Relaxed surfaces of Ca9Sn3O2 (P4/mmm)

Miller indices refer to the conventional cell with roughly a = 4.9 Å, c = 14.6 Å. A slab's termination, or an adsorbate's site, needn't be the most stable one. Unless it was free, the lattice is the bulk crystal's, which may come from another functional.

A (301) slab (63 Ca, 14 O and 21 Sn atoms), relaxed in r2SCAN+rVV10 with the first 40 atoms held:
98
Lattice="4.8454 0 0 0 44.1765 0 0 0 26.7885" pbc="T T F"
Sn 2.423 11.818 11.252
O 0 34.004 11.262
Ca 2.423 33.995 11.261
Ca 0 14.283 11.523
Ca 0 36.371 11.523
Sn 2.423 16.747 11.795
O 0 38.738 11.785
Ca 2.423 38.747 11.786
Ca 0 41.075 12.043
Ca 0 19.181 12.064
Sn 2.423 21.557 12.326
Ca 2.423 43.645 12.326
Ca 0 2.039 12.61
Ca 0 23.933 12.588
O 0 4.376 12.868
Ca 2.423 4.367 12.867
Sn 2.423 26.367 12.857
Ca 0 6.743 13.129
Ca 0 28.831 13.129
O 0 9.11 13.39
Ca 2.423 9.119 13.391
Sn 2.423 31.295 13.401
Ca 0 11.447 13.648
Ca 0 33.729 13.669
Ca 2.423 14.017 13.932
Sn 2.423 36.105 13.932
Ca 0 16.587 14.215
Ca 0 38.481 14.194
O 0 18.924 14.473
Ca 2.423 18.915 14.472
Sn 2.423 40.915 14.462
Ca 0 21.291 14.734
Ca 0 43.379 14.734
Sn 2.423 1.667 15.006
O 0 23.658 14.995
Ca 2.423 23.667 14.996
Ca 0 4.101 15.275
Ca 0 25.995 15.253
Sn 2.423 6.477 15.537
Ca 2.423 28.565 15.537
Ca 2.423 43.514 7.295
Ca 0 30.302 7.749
Ca 0 2.525 7.944
O 0 4.849 8.215
Ca 2.423 4.946 8.177
Ca 0 7.23 8.183
Ca 2.423 9.491 8.61
O 0 9.531 8.731
Sn 2.423 31.926 8.719
Ca 0 34.389 8.74
Ca 0 11.8 8.818
Ca 2.423 14.507 8.951
Sn 2.423 36.64 9.322
Ca 0 38.995 9.29
Ca 0 17.207 9.438
Ca 2.423 19.515 9.728
O 0 19.459 9.797
Sn 2.423 41.489 9.793
Ca 0 43.708 9.81
Ca 0 21.835 9.901
Sn 2.423 2.207 10.155
Ca 2.423 24.138 10.247
O 0 24.159 10.312
Ca 0 26.463 10.408
Ca 0 4.658 10.507
Ca 2.423 29.242 10.552
Sn 2.423 6.992 10.771
Ca 0 9.299 11.006
Ca 0 31.738 10.999
Ca 0 8.734 15.748
Ca 0 31.141 15.815
O 0 33.443 16.093
Ca 2.423 33.479 16.072
Sn 2.423 11.253 16.173
Sn 2.423 16.238 16.312
O 0 38.114 16.383
Ca 2.423 38.102 16.41
Ca 0 35.837 16.49
Ca 0 14.137 16.662
Ca 0 18.662 16.946
Sn 2.423 21.059 16.888
Ca 2.423 42.626 17.23
Ca 0 1.531 17.385
Sn 2.423 25.949 17.424
O 0 3.834 17.548
Ca 0 23.364 17.469
Ca 2.423 3.923 17.629
Ca 0 39.716 17.878
O 0 8.54 18.047
Sn 2.423 30.711 17.984
Ca 0 6.145 18.106
Ca 2.423 8.417 18.116
Ca 0 10.766 18.266
Ca 0 28.284 18.311
Ca 0 33.014 18.575
Sn 2.423 35.464 18.734
Sn 2.423 38.473 19.622
Ca 0 36.695 20.432
